Relaxed structures from a DFT study of B at the (11-24)[1-100] symmetric tilt grain boundary in hcp Ru

They can include metastable forms and reference structures, such as a clean host or a free molecule. Learned potentials proposed many of the starting structures, and made any amorphous part.

A periodic cell (1 B and 120 Ru atoms), relaxed in r2SCAN with the first 20 atoms held:
121
Lattice="4.6836 -6.8859 0 4.6836 6.8859 0 0 0 25.7668" pbc="T T T"
Ru 4.286 -2.728 0
Ru 2.739 0.715 0
Ru 7.423 0.715 0
Ru 4.286 4.158 0
Ru 5.076 -5.179 1.162
Ru 1.949 -1.736 1.162
Ru 6.634 -1.736 1.162
Ru 5.076 1.707 1.162
Ru 4.274 -0.718 1.78
Ru 2.751 2.725 1.78
Ru 7.434 2.725 1.78
Ru 4.275 6.168 1.78
Ru 4.274 -0.718 23.987
Ru 2.751 2.725 23.987
Ru 7.434 2.725 23.987
Ru 4.275 6.168 23.987
Ru 5.076 -5.179 24.605
Ru 1.949 -1.736 24.605
Ru 6.634 -1.736 24.605
Ru 5.076 1.707 24.605
Ru 5.044 -3.055 2.613
Ru 1.982 0.388 2.613
Ru 6.665 0.388 2.614
Ru 5.044 3.831 2.613
Ru 4.256 -5.44 3.553
Ru 2.77 -1.998 3.554
Ru 7.455 -1.998 3.554
Ru 4.255 1.445 3.553
Ru 5.073 -0.934 4.329
Ru 1.953 2.51 4.329
Ru 6.636 2.509 4.329
Ru 5.073 5.951 4.331
Ru 4.3 -3.321 5.181
Ru 2.725 0.123 5.181
Ru 7.411 0.122 5.183
Ru 4.3 3.565 5.184
Ru 5.079 -5.696 6
Ru 6.631 -2.251 6.001
Ru 1.947 -2.25 6.001
Ru 5.08 1.19 5.998
Ru 4.29 -1.201 6.861
Ru 2.735 2.241 6.859
Ru 7.422 2.241 6.858
Ru 4.29 5.681 6.866
Ru 5.067 -3.577 7.678
Ru 1.959 -0.136 7.684
Ru 6.644 -0.13 7.684
Ru 5.069 3.309 7.684
Ru 4.292 -5.965 8.535
Ru 2.733 -2.514 8.536
Ru 7.413 -2.518 8.539
Ru 4.296 0.925 8.522
Ru 5.11 -1.457 9.31
Ru 1.909 1.986 9.3
Ru 6.618 2.007 9.3
Ru 5.108 5.425 9.316
Ru 4.324 -3.85 10.249
Ru 2.692 -0.401 10.229
Ru 4.325 3.049 10.246
Ru 7.386 -0.391 10.255
Ru 5.09 -6.183 11.084
Ru 1.928 -2.743 11.103
Ru 6.617 -2.729 11.091
Ru 5.094 0.691 11.054
Ru 4.285 -1.734 11.703
Ru 2.713 1.74 11.694
Ru 7.421 1.73 11.717
Ru 4.28 5.165 11.718
Ru 5.076 -4.163 12.884
Ru 1.982 -0.703 12.884
Ru 6.624 -0.724 12.884
B 4.04 0.286 12.884
Ru 5.082 2.717 12.884
Ru 7.421 1.731 14.049
Ru 4.278 5.165 14.049
Ru 4.285 -1.733 14.065
Ru 2.713 1.742 14.071
Ru 5.088 -6.181 14.684
Ru 1.929 -2.74 14.665
Ru 6.618 -2.727 14.677
Ru 5.092 0.692 14.715
Ru 4.323 -3.848 15.519
Ru 2.693 -0.399 15.539
Ru 7.387 -0.388 15.512
Ru 4.323 3.051 15.522
Ru 5.11 -1.454 16.459
Ru 1.909 1.989 16.466
Ru 6.617 2.009 16.465
Ru 5.107 5.429 16.451
Ru 4.292 -5.963 17.233
Ru 2.732 -2.513 17.231
Ru 7.412 -2.516 17.229
Ru 4.295 0.926 17.246
Ru 5.065 -3.574 18.087
Ru 1.961 -0.134 18.083
Ru 6.645 -0.128 18.083
Ru 5.067 3.312 18.081
Ru 4.29 -1.201 18.907
Ru 2.734 2.243 18.908
Ru 7.421 2.242 18.909
Ru 4.289 5.682 18.901
Ru 5.079 -5.693 19.767
Ru 1.948 -2.248 19.766
Ru 6.632 -2.249 19.766
Ru 5.08 1.192 19.768
Ru 4.302 -3.32 20.588
Ru 2.723 0.124 20.587
Ru 7.409 0.123 20.584
Ru 4.302 3.565 20.585
Ru 5.073 -0.933 21.437
Ru 1.953 2.51 21.438
Ru 6.637 2.51 21.438
Ru 5.073 5.952 21.436
Ru 4.256 -5.441 22.214
Ru 2.77 -1.997 22.214
Ru 7.455 -1.997 22.213
Ru 4.255 1.445 22.213
Ru 5.045 -3.055 23.153
Ru 1.982 0.389 23.154
Ru 6.665 0.388 23.153
Ru 5.045 3.831 23.153

A periodic cell (1 B and 120 Ru atoms), relaxed in r2SCAN with the first 20 atoms held:
121
Lattice="4.6836 -6.8859 0 4.6836 6.8859 0 0 0 25.7668" pbc="T T T"
Ru 4.286 -2.728 0
Ru 2.739 0.715 0
Ru 7.423 0.715 0
Ru 4.286 4.158 0
Ru 5.076 -5.179 1.162
Ru 1.949 -1.736 1.162
Ru 6.634 -1.736 1.162
Ru 5.076 1.707 1.162
Ru 4.274 -0.718 1.78
Ru 2.751 2.725 1.78
Ru 7.434 2.725 1.78
Ru 4.275 6.168 1.78
Ru 4.274 -0.718 23.987
Ru 2.751 2.725 23.987
Ru 7.434 2.725 23.987
Ru 4.275 6.168 23.987
Ru 5.076 -5.179 24.605
Ru 1.949 -1.736 24.605
Ru 6.634 -1.736 24.605
Ru 5.076 1.707 24.605
Ru 5.043 -3.054 2.613
Ru 1.981 0.389 2.614
Ru 6.665 0.389 2.613
Ru 5.043 3.832 2.613
Ru 4.254 -5.439 3.553
Ru 2.77 -1.996 3.554
Ru 7.453 -1.996 3.554
Ru 4.255 1.447 3.552
Ru 5.072 -0.933 4.331
Ru 1.952 2.511 4.329
Ru 6.635 2.511 4.329
Ru 5.072 5.954 4.329
Ru 4.299 -3.319 5.183
Ru 2.726 0.124 5.183
Ru 7.407 0.125 5.181
Ru 4.299 3.567 5.18
Ru 5.079 -5.693 5.998
Ru 1.946 -2.248 6.001
Ru 6.63 -2.247 6.001
Ru 5.077 1.193 6
Ru 4.288 -1.201 6.866
Ru 2.737 2.244 6.858
Ru 7.417 2.244 6.859
Ru 4.289 5.688 6.861
Ru 5.067 -3.573 7.684
Ru 1.958 -0.127 7.684
Ru 6.641 -0.133 7.684
Ru 5.065 3.312 7.678
Ru 4.294 -5.958 8.522
Ru 2.727 -2.514 8.539
Ru 7.415 -2.511 8.536
Ru 4.29 0.925 8.535
Ru 5.105 -1.457 9.316
Ru 1.932 2.011 9.299
Ru 6.591 1.99 9.3
Ru 5.108 5.432 9.309
Ru 4.322 -3.833 10.246
Ru 7.373 -0.397 10.228
Ru 4.322 3.04 10.249
Ru 2.7 -0.387 10.255
Ru 5.091 -6.191 11.053
Ru 1.93 -2.725 11.091
Ru 6.609 -2.738 11.103
Ru 5.088 0.707 11.085
Ru 4.277 -1.717 11.718
Ru 2.734 1.734 11.717
Ru 7.394 1.743 11.694
Ru 4.282 5.155 11.702
Ru 5.081 -4.166 12.884
Ru 1.937 -0.72 12.884
Ru 6.665 -0.7 12.885
B 8.724 0.29 12.885
Ru 5.074 2.726 12.884
Ru 4.279 -1.717 14.049
Ru 2.738 1.733 14.05
Ru 7.398 1.743 14.072
Ru 4.285 5.156 14.065
Ru 5.092 -6.19 14.716
Ru 1.934 -2.725 14.676
Ru 6.612 -2.738 14.665
Ru 5.088 0.708 14.684
Ru 4.323 -3.832 15.522
Ru 2.703 -0.386 15.512
Ru 7.376 -0.397 15.54
Ru 4.323 3.041 15.52
Ru 5.107 -1.455 16.451
Ru 1.933 2.011 16.466
Ru 6.592 1.991 16.466
Ru 5.109 5.434 16.459
Ru 4.295 -5.958 17.247
Ru 2.728 -2.514 17.229
Ru 7.416 -2.511 17.232
Ru 4.291 0.925 17.234
Ru 5.067 -3.572 18.081
Ru 1.961 -0.126 18.083
Ru 6.644 -0.132 18.083
Ru 5.065 3.313 18.087
Ru 4.289 -1.202 18.901
Ru 2.737 2.244 18.909
Ru 7.417 2.245 18.908
Ru 4.289 5.687 18.907
Ru 5.08 -5.692 19.768
Ru 1.948 -2.248 19.766
Ru 6.632 -2.247 19.766
Ru 5.078 1.194 19.767
Ru 4.302 -3.32 20.586
Ru 2.725 0.124 20.584
Ru 7.407 0.125 20.587
Ru 4.301 3.567 20.588
Ru 5.073 -0.933 21.436
Ru 1.953 2.511 21.438
Ru 6.636 2.511 21.438
Ru 5.073 5.954 21.438
Ru 4.255 -5.44 22.213
Ru 2.771 -1.996 22.214
Ru 7.454 -1.996 22.214
Ru 4.255 1.446 22.214
Ru 5.045 -3.054 23.153
Ru 1.981 0.388 23.153
Ru 6.665 0.389 23.154
Ru 5.045 3.831 23.153

A periodic cell (1 B and 119 Ru atoms), relaxed in r2SCAN with the first 20 atoms held:
120
Lattice="4.6836 -6.8859 0 4.6836 6.8859 0 0 0 25.7668" pbc="T T T"
Ru 4.286 -2.728 0
Ru 2.739 0.715 0
Ru 7.423 0.715 0
Ru 4.286 4.158 0
Ru 5.076 -5.179 1.162
Ru 1.949 -1.736 1.162
Ru 6.634 -1.736 1.162
Ru 5.076 1.707 1.162
Ru 4.274 -0.718 1.78
Ru 2.751 2.725 1.78
Ru 7.434 2.725 1.78
Ru 4.275 6.168 1.78
Ru 4.274 -0.718 23.987
Ru 2.751 2.725 23.987
Ru 7.434 2.725 23.987
Ru 4.275 6.168 23.987
Ru 5.076 -5.179 24.605
Ru 1.949 -1.736 24.605
Ru 6.634 -1.736 24.605
Ru 5.076 1.707 24.605
Ru 5.046 -3.055 2.628
Ru 1.983 0.39 2.627
Ru 6.666 0.389 2.626
Ru 5.045 3.834 2.626
Ru 4.259 -5.436 3.569
Ru 2.772 -1.995 3.573
Ru 7.458 -1.994 3.572
Ru 4.261 1.446 3.571
Ru 5.078 -0.935 4.354
Ru 1.957 2.51 4.354
Ru 6.642 2.511 4.354
Ru 5.077 5.953 4.352
Ru 4.305 -3.319 5.211
Ru 2.734 0.126 5.212
Ru 7.415 0.119 5.213
Ru 4.304 3.561 5.215
Ru 5.086 -5.691 6.034
Ru 1.955 -2.245 6.031
Ru 6.636 -2.249 6.036
Ru 5.085 1.195 6.031
Ru 4.304 -1.2 6.906
Ru 2.743 2.249 6.903
Ru 7.43 2.247 6.898
Ru 4.294 5.69 6.893
Ru 5.082 -3.578 7.729
Ru 1.964 -0.124 7.73
Ru 6.659 -0.129 7.727
Ru 5.072 3.314 7.714
Ru 4.307 -5.967 8.596
Ru 2.744 -2.511 8.578
Ru 7.42 -2.529 8.601
Ru 4.311 0.918 8.584
Ru 6.597 1.996 9.347
Ru 5.108 5.441 9.34
Ru 5.138 -1.46 9.359
Ru 1.948 1.986 9.442
Ru 4.335 -3.835 10.286
Ru 2.724 -0.369 10.288
Ru 7.389 -0.386 10.31
Ru 4.3 3.047 10.279
Ru 1.936 -2.715 11.108
Ru 5.095 -6.159 11.196
Ru 6.676 -2.818 11.223
Ru 5.043 0.702 11.177
B 2.898 1.675 11.413
Ru 4.294 -1.71 11.731
Ru 7.405 1.756 11.729
Ru 4.311 5.176 11.725
Ru 5.003 -4.129 12.899
Ru 1.959 -0.702 12.896
Ru 6.622 -0.692 12.878
Ru 5.093 2.777 12.897
Ru 2.708 1.805 13.531
Ru 4.261 -1.693 14.046
Ru 7.39 1.772 14.047
Ru 4.28 5.191 14.039
Ru 5.077 -6.148 14.588
Ru 1.914 -2.706 14.64
Ru 6.618 -2.74 14.61
Ru 5.075 0.717 14.63
Ru 4.243 3.016 15.418
Ru 4.312 -3.817 15.501
Ru 7.358 -0.374 15.464
Ru 2.683 -0.337 15.457
Ru 1.923 2.021 16.335
Ru 5.101 -1.427 16.422
Ru 6.576 2.014 16.43
Ru 5.089 5.439 16.422
Ru 4.281 -5.953 17.179
Ru 2.716 -2.49 17.188
Ru 7.402 -2.509 17.172
Ru 4.276 0.941 17.177
Ru 5.067 -3.573 18.033
Ru 1.945 -0.114 18.03
Ru 5.045 3.331 18.044
Ru 6.638 -0.116 18.051
Ru 2.72 2.257 18.848
Ru 4.281 -1.192 18.867
Ru 7.412 2.256 18.87
Ru 4.274 5.697 18.87
Ru 5.069 -5.682 19.734
Ru 1.939 -2.235 19.735
Ru 6.624 -2.235 19.736
Ru 5.067 1.206 19.737
Ru 4.296 -3.313 20.556
Ru 2.717 0.132 20.552
Ru 7.402 0.132 20.561
Ru 4.29 3.569 20.554
Ru 5.067 -0.927 21.415
Ru 1.948 2.515 21.412
Ru 6.631 2.517 21.415
Ru 5.067 5.959 21.416
Ru 4.253 -5.434 22.195
Ru 2.766 -1.991 22.194
Ru 7.449 -1.992 22.194
Ru 4.252 1.45 22.195
Ru 5.043 -3.052 23.14
Ru 1.979 0.391 23.141
Ru 6.662 0.392 23.143
Ru 5.042 3.835 23.14

A periodic cell (1 B and 120 Ru atoms), relaxed in r2SCAN with the first 20 atoms held:
121
Lattice="4.6836 -6.8859 0 4.6836 6.8859 0 0 0 25.7668" pbc="T T T"
Ru 4.286 -2.728 0
Ru 2.739 0.715 0
Ru 7.423 0.715 0
Ru 4.286 4.158 0
Ru 5.076 -5.179 1.162
Ru 1.949 -1.736 1.162
Ru 6.634 -1.736 1.162
Ru 5.076 1.707 1.162
Ru 4.274 -0.718 1.78
Ru 2.751 2.725 1.78
Ru 7.434 2.725 1.78
Ru 4.275 6.168 1.78
Ru 4.274 -0.718 23.987
Ru 2.751 2.725 23.987
Ru 7.434 2.725 23.987
Ru 4.275 6.168 23.987
Ru 5.076 -5.179 24.605
Ru 1.949 -1.736 24.605
Ru 6.634 -1.736 24.605
Ru 5.076 1.707 24.605
Ru 5.035 -3.05 2.611
Ru 1.974 0.391 2.611
Ru 6.659 0.391 2.612
Ru 5.035 3.836 2.613
Ru 4.241 -5.429 3.55
Ru 2.755 -1.987 3.551
Ru 7.439 -1.988 3.552
Ru 4.241 1.458 3.551
Ru 5.054 -0.919 4.325
Ru 1.933 2.52 4.329
Ru 6.617 2.522 4.324
Ru 5.053 5.968 4.324
Ru 4.276 -3.303 5.176
Ru 2.7 0.14 5.171
Ru 7.383 0.139 5.174
Ru 4.277 3.581 5.178
Ru 5.047 -5.669 5.996
Ru 1.916 -2.232 5.991
Ru 6.599 -2.23 5.995
Ru 5.048 1.21 6
Ru 4.257 -1.175 6.852
Ru 2.703 2.267 6.854
Ru 7.383 2.266 6.853
Ru 4.253 5.708 6.852
Ru 5.022 -3.551 7.676
Ru 1.915 -0.106 7.669
Ru 6.6 -0.108 7.675
Ru 5.026 3.335 7.673
Ru 4.241 -5.931 8.52
Ru 2.689 -2.486 8.511
Ru 7.368 -2.488 8.528
Ru 4.255 0.946 8.528
Ru 5.06 -1.429 9.318
Ru 1.865 2.026 9.302
Ru 6.562 2.027 9.305
Ru 5.047 5.475 9.296
Ru 4.257 -3.804 10.234
Ru 7.344 -0.356 10.248
Ru 2.642 -0.339 10.205
Ru 4.259 3.075 10.214
Ru 1.869 -2.701 11.01
Ru 5.018 -6.139 11.065
Ru 6.571 -2.704 11.064
Ru 5.048 0.729 11.058
Ru 4.214 -1.677 11.705
Ru 2.672 1.79 11.712
Ru 7.326 1.808 11.74
Ru 4.239 5.172 11.695
Ru 1.89 -0.542 12.747
Ru 5.025 2.689 12.813
Ru 5.036 -4.121 12.881
Ru 6.782 -0.732 12.943
Ru 2.556 -2.875 13.56
Ru 4.635 -1.612 14.047
Ru 4.438 5.145 14.042
Ru 7.531 1.525 14.081
Ru 2.816 1.655 14.058
Ru 6.734 -2.807 14.7
Ru 0.475 0.688 14.663
Ru 5.161 0.723 14.671
Ru 2.745 -0.582 15.428
B 6.379 4.033 15.445
Ru 4.35 -3.822 15.481
Ru 4.397 3.038 15.539
Ru 7.472 -0.477 15.59
Ru 1.971 1.944 16.434
Ru 6.654 1.952 16.435
Ru 5.173 -1.482 16.5
Ru 5.121 5.436 16.516
Ru 4.343 -5.936 17.248
Ru 4.326 0.883 17.211
Ru 7.465 -2.564 17.26
Ru 2.778 -2.546 17.297
Ru 5.107 -3.589 18.077
Ru 2.004 -0.157 18.073
Ru 6.689 -0.154 18.099
Ru 5.109 3.282 18.096
Ru 4.333 -1.199 18.935
Ru 2.769 2.212 18.904
Ru 7.45 2.22 18.918
Ru 4.316 5.674 18.938
Ru 5.112 -5.708 19.771
Ru 1.972 -2.264 19.784
Ru 6.66 -2.269 19.776
Ru 5.106 1.177 19.767
Ru 4.326 -3.335 20.591
Ru 2.746 0.106 20.589
Ru 7.43 0.109 20.6
Ru 4.322 3.546 20.589
Ru 5.097 -0.948 21.446
Ru 1.973 2.493 21.43
Ru 6.655 2.501 21.443
Ru 5.091 5.936 21.44
Ru 4.272 -5.448 22.218
Ru 2.786 -2.006 22.22
Ru 7.467 -2.009 22.219
Ru 4.27 1.435 22.213
Ru 5.052 -3.058 23.156
Ru 1.988 0.385 23.155
Ru 6.672 0.387 23.159
Ru 5.051 3.826 23.155

A slab (1 B and 120 Ru atoms, net moment 6.6 μB), relaxed in r2SCAN with the first 20 atoms held:
121
Lattice="4.6836 -6.8859 0 4.6836 6.8859 0 0 0 37.31" pbc="T T F"
Ru 4.282 -0.715 16.455
Ru 2.748 2.728 16.455
Ru 7.431 2.728 16.455
Ru 4.282 6.171 16.455
Ru 5.079 -5.176 17.073
Ru 1.951 -1.733 17.073
Ru 6.635 -1.733 17.073
Ru 5.079 1.71 17.073
Ru 4.288 -2.728 18.237
Ru 2.741 0.715 18.237
Ru 7.425 0.715 18.237
Ru 4.289 4.158 18.237
Ru 5.077 -5.18 19.399
Ru 1.953 -1.737 19.399
Ru 6.638 -1.737 19.399
Ru 5.076 1.706 19.399
Ru 4.279 -0.718 20.015
Ru 2.751 2.725 20.015
Ru 7.434 2.725 20.015
Ru 4.279 6.168 20.015
Ru 4.287 -1.722 6.493
Ru 2.744 1.72 6.493
Ru 7.427 1.72 6.493
Ru 4.287 5.163 6.493
Ru 5.06 -6.206 7.266
Ru 1.97 -2.763 7.266
Ru 6.654 -2.763 7.266
Ru 5.06 0.68 7.266
Ru 4.314 -3.807 7.983
Ru 2.715 -0.365 7.982
Ru 7.399 -0.365 7.982
Ru 4.314 3.079 7.983
Ru 5.087 -1.439 8.863
Ru 1.944 2.005 8.863
Ru 6.628 2.005 8.863
Ru 5.087 5.447 8.863
Ru 4.294 -5.95 9.701
Ru 2.736 -2.508 9.701
Ru 7.42 -2.508 9.701
Ru 4.294 0.936 9.701
Ru 5.073 -3.574 10.542
Ru 1.957 -0.13 10.541
Ru 6.641 -0.13 10.541
Ru 5.073 3.312 10.541
Ru 4.295 -1.191 11.364
Ru 2.735 2.251 11.364
Ru 7.418 2.251 11.365
Ru 4.295 5.694 11.364
Ru 5.087 -5.691 12.215
Ru 1.944 -2.248 12.215
Ru 6.628 -2.248 12.215
Ru 5.087 1.194 12.215
Ru 4.302 -3.312 13.053
Ru 2.729 0.132 13.053
Ru 7.412 0.132 13.053
Ru 4.302 3.574 13.053
Ru 5.075 -0.923 13.898
Ru 1.955 2.52 13.898
Ru 6.639 2.52 13.898
Ru 5.075 5.963 13.898
Ru 4.259 -5.429 14.676
Ru 2.771 -1.987 14.677
Ru 7.455 -1.987 14.677
Ru 4.259 1.457 14.676
Ru 5.048 -3.056 15.612
Ru 1.982 0.387 15.612
Ru 6.666 0.386 15.612
Ru 5.048 3.83 15.612
Ru 5.047 -3.054 20.854
Ru 1.984 0.389 20.855
Ru 6.667 0.389 20.855
Ru 5.046 3.832 20.855
Ru 4.258 -5.437 21.794
Ru 2.77 -1.993 21.796
Ru 7.455 -1.994 21.795
Ru 4.258 1.449 21.796
Ru 5.074 -0.93 22.576
Ru 1.955 2.51 22.576
Ru 6.638 2.513 22.574
Ru 5.075 5.955 22.576
Ru 4.303 -3.316 23.425
Ru 2.725 0.126 23.427
Ru 7.411 0.126 23.428
Ru 4.302 3.567 23.428
Ru 5.082 -5.684 24.244
Ru 1.946 -2.238 24.246
Ru 6.631 -2.239 24.242
Ru 5.083 1.204 24.241
Ru 4.293 -1.197 25.108
Ru 2.733 2.245 25.112
Ru 7.423 2.244 25.104
Ru 4.294 5.685 25.116
Ru 5.08 -3.578 25.935
Ru 1.954 -0.141 25.945
Ru 6.635 -0.137 25.933
Ru 5.074 3.306 25.94
Ru 4.301 -5.956 26.771
Ru 2.733 -2.512 26.778
Ru 7.41 -2.516 26.777
Ru 4.292 0.931 26.761
Ru 5.07 -1.434 27.599
Ru 1.947 2.002 27.59
Ru 6.644 2.019 27.582
Ru 5.084 5.436 27.614
Ru 4.288 -3.842 28.447
Ru 7.421 -0.38 28.441
Ru 2.735 -0.401 28.461
Ru 4.294 3.055 28.464
Ru 5.063 -6.208 29.325
Ru 1.992 -2.754 29.331
Ru 6.638 -2.733 29.306
Ru 5.098 0.709 29.298
Ru 7.419 1.738 30.037
Ru 4.337 -1.705 30.095
Ru 2.695 1.755 30.078
Ru 4.262 5.178 30.073
Ru 5.07 -4.112 30.825
Ru 6.695 -0.659 30.829
Ru 5.105 2.802 30.837
Ru 1.913 -0.685 30.852
B 3.834 0.177 30.912

A slab (1 B and 119 Ru atoms, net moment 5.3 μB), relaxed in r2SCAN with the first 20 atoms held:
120
Lattice="4.6836 -6.8859 0 4.6836 6.8859 0 0 0 37.31" pbc="T T F"
Ru 4.282 -0.715 16.455
Ru 2.748 2.728 16.455
Ru 7.431 2.728 16.455
Ru 4.282 6.171 16.455
Ru 5.079 -5.176 17.073
Ru 1.951 -1.733 17.073
Ru 6.635 -1.733 17.073
Ru 5.079 1.71 17.073
Ru 4.288 -2.728 18.237
Ru 2.741 0.715 18.237
Ru 7.425 0.715 18.237
Ru 4.289 4.158 18.237
Ru 5.077 -5.18 19.399
Ru 1.953 -1.737 19.399
Ru 6.638 -1.737 19.399
Ru 5.076 1.706 19.399
Ru 4.279 -0.718 20.015
Ru 2.751 2.725 20.015
Ru 7.434 2.725 20.015
Ru 4.279 6.168 20.015
Ru 4.287 -1.722 6.493
Ru 2.744 1.72 6.493
Ru 7.427 1.72 6.493
Ru 4.287 5.163 6.493
Ru 5.06 -6.206 7.266
Ru 1.97 -2.763 7.266
Ru 6.654 -2.763 7.266
Ru 5.059 0.68 7.266
Ru 4.314 -3.807 7.983
Ru 2.715 -0.365 7.982
Ru 7.399 -0.365 7.982
Ru 4.314 3.079 7.983
Ru 5.087 -1.439 8.863
Ru 1.944 2.005 8.863
Ru 6.628 2.004 8.863
Ru 5.087 5.447 8.863
Ru 4.294 -5.95 9.701
Ru 2.736 -2.508 9.701
Ru 7.42 -2.508 9.701
Ru 4.294 0.935 9.701
Ru 5.073 -3.574 10.542
Ru 1.957 -0.13 10.541
Ru 6.641 -0.13 10.541
Ru 5.073 3.312 10.542
Ru 4.295 -1.191 11.364
Ru 2.735 2.251 11.364
Ru 7.418 2.251 11.365
Ru 4.295 5.694 11.364
Ru 5.087 -5.692 12.215
Ru 1.944 -2.248 12.215
Ru 6.628 -2.248 12.215
Ru 5.086 1.194 12.215
Ru 4.302 -3.312 13.053
Ru 2.729 0.132 13.053
Ru 7.412 0.132 13.053
Ru 4.302 3.574 13.053
Ru 5.075 -0.923 13.898
Ru 1.955 2.52 13.898
Ru 6.639 2.52 13.898
Ru 5.075 5.963 13.898
Ru 4.259 -5.429 14.677
Ru 2.771 -1.987 14.677
Ru 7.455 -1.987 14.677
Ru 4.259 1.457 14.677
Ru 5.048 -3.056 15.612
Ru 1.982 0.387 15.611
Ru 6.666 0.386 15.612
Ru 5.048 3.83 15.612
Ru 5.047 -3.055 20.858
Ru 1.984 0.387 20.857
Ru 6.667 0.388 20.855
Ru 5.047 3.833 20.855
Ru 4.258 -5.435 21.794
Ru 2.773 -1.99 21.794
Ru 7.456 -1.991 21.794
Ru 4.261 1.45 21.797
Ru 5.075 -0.932 22.579
Ru 1.958 2.514 22.578
Ru 6.638 2.512 22.577
Ru 5.077 5.956 22.574
Ru 4.303 -3.314 23.427
Ru 2.729 0.127 23.427
Ru 7.409 0.128 23.423
Ru 4.304 3.57 23.424
Ru 5.087 -5.683 24.239
Ru 1.946 -2.247 24.249
Ru 6.631 -2.239 24.245
Ru 5.084 1.197 24.25
Ru 4.302 -1.201 25.122
Ru 2.739 2.247 25.111
Ru 7.417 2.246 25.105
Ru 4.291 5.691 25.103
Ru 5.08 -3.58 25.947
Ru 1.957 -0.13 25.934
Ru 6.631 -0.133 25.936
Ru 5.075 3.304 25.938
Ru 4.306 -5.941 26.747
Ru 2.734 -2.513 26.768
Ru 7.409 -2.508 26.783
Ru 4.301 0.929 26.767
Ru 5.082 -1.443 27.623
Ru 1.949 2.001 27.607
Ru 6.635 2.001 27.606
Ru 5.077 5.452 27.59
Ru 2.743 -0.391 28.447
Ru 4.281 3.088 28.441
Ru 4.287 -3.848 28.455
Ru 7.437 -0.364 28.464
Ru 5.061 -6.193 29.287
Ru 1.925 -2.748 29.3
Ru 5.056 0.702 29.328
Ru 6.669 -2.784 29.351
Ru 7.394 1.794 30.049
Ru 4.377 5.182 30.008
Ru 4.251 -1.776 30.104
B 6.178 -0.881 30.057
Ru 2.731 1.725 30.067
Ru 5.071 -4.169 30.819
Ru 1.969 -0.642 30.816
Ru 5.082 2.784 30.817

A slab (119 Ru atoms, net moment 5.8 μB), relaxed in r2SCAN with the first 20 atoms held:
119
Lattice="4.6836 -6.8859 0 4.6836 6.8859 0 0 0 37.31" pbc="T T F"
Ru 4.282 -0.714 16.456
Ru 2.748 2.728 16.456
Ru 7.431 2.728 16.456
Ru 4.282 6.171 16.456
Ru 5.079 -5.176 17.073
Ru 1.951 -1.733 17.073
Ru 6.635 -1.733 17.073
Ru 5.079 1.71 17.073
Ru 4.289 -2.728 18.236
Ru 2.741 0.715 18.236
Ru 7.425 0.715 18.236
Ru 4.289 4.158 18.236
Ru 5.076 -5.18 19.398
Ru 1.954 -1.737 19.398
Ru 6.637 -1.737 19.398
Ru 5.076 1.706 19.398
Ru 4.279 -0.718 20.015
Ru 2.751 2.725 20.015
Ru 7.434 2.725 20.015
Ru 4.279 6.168 20.015
Ru 4.287 -1.722 6.493
Ru 2.744 1.72 6.494
Ru 7.427 1.72 6.494
Ru 4.287 5.164 6.494
Ru 5.06 -6.205 7.266
Ru 1.97 -2.763 7.266
Ru 6.654 -2.763 7.266
Ru 5.06 0.68 7.266
Ru 4.314 -3.807 7.983
Ru 2.715 -0.365 7.982
Ru 7.399 -0.365 7.982
Ru 4.314 3.079 7.983
Ru 5.087 -1.439 8.864
Ru 1.944 2.005 8.864
Ru 6.628 2.005 8.864
Ru 5.087 5.447 8.864
Ru 4.294 -5.95 9.701
Ru 2.736 -2.507 9.701
Ru 7.42 -2.507 9.701
Ru 4.294 0.936 9.701
Ru 5.073 -3.573 10.542
Ru 1.957 -0.13 10.542
Ru 6.641 -0.13 10.542
Ru 5.073 3.313 10.542
Ru 4.295 -1.191 11.364
Ru 2.735 2.251 11.365
Ru 7.418 2.251 11.365
Ru 4.295 5.695 11.364
Ru 5.087 -5.691 12.215
Ru 1.944 -2.248 12.215
Ru 6.628 -2.248 12.215
Ru 5.087 1.195 12.215
Ru 4.302 -3.311 13.053
Ru 2.729 0.132 13.053
Ru 7.412 0.132 13.053
Ru 4.302 3.575 13.053
Ru 5.075 -0.923 13.898
Ru 1.955 2.521 13.898
Ru 6.639 2.521 13.898
Ru 5.075 5.963 13.899
Ru 4.259 -5.429 14.677
Ru 2.771 -1.986 14.677
Ru 7.455 -1.986 14.677
Ru 4.259 1.457 14.677
Ru 5.048 -3.056 15.612
Ru 1.982 0.387 15.612
Ru 6.666 0.387 15.612
Ru 5.048 3.83 15.612
Ru 5.047 -3.056 20.857
Ru 1.984 0.386 20.858
Ru 6.667 0.389 20.855
Ru 5.047 3.831 20.856
Ru 4.258 -5.436 21.796
Ru 2.773 -1.989 21.793
Ru 7.455 -1.992 21.796
Ru 4.262 1.451 21.797
Ru 5.076 -0.931 22.578
Ru 1.956 2.513 22.578
Ru 6.639 2.515 22.575
Ru 5.076 5.956 22.572
Ru 4.303 -3.315 23.421
Ru 2.728 0.13 23.425
Ru 7.408 0.128 23.427
Ru 4.304 3.57 23.423
Ru 5.084 -5.682 24.244
Ru 1.947 -2.243 24.244
Ru 6.628 -2.237 24.247
Ru 5.086 1.195 24.251
Ru 4.298 -1.199 25.113
Ru 7.421 2.248 25.106
Ru 2.734 2.25 25.112
Ru 4.293 5.691 25.104
Ru 5.077 -3.587 25.937
Ru 1.954 -0.126 25.931
Ru 6.638 -0.131 25.95
Ru 5.081 3.305 25.925
Ru 4.292 -5.962 26.77
Ru 2.723 -2.502 26.767
Ru 7.418 -2.506 26.777
Ru 4.304 0.927 26.768
Ru 5.086 -1.443 27.614
Ru 1.952 2.022 27.621
Ru 6.634 1.993 27.605
Ru 5.087 5.437 27.587
Ru 4.277 -3.847 28.43
Ru 2.741 -0.37 28.442
Ru 4.289 3.049 28.433
Ru 7.39 -0.369 28.514
Ru 5.049 -6.193 29.303
Ru 1.961 -2.729 29.321
Ru 6.662 -2.747 29.299
Ru 5.085 0.69 29.274
Ru 4.272 -1.76 30.031
Ru 7.382 1.795 30.034
Ru 4.351 5.174 29.978
Ru 2.738 1.761 30.081
Ru 5.102 -4.109 30.782
Ru 1.961 -0.637 30.808
Ru 5.078 2.754 30.789
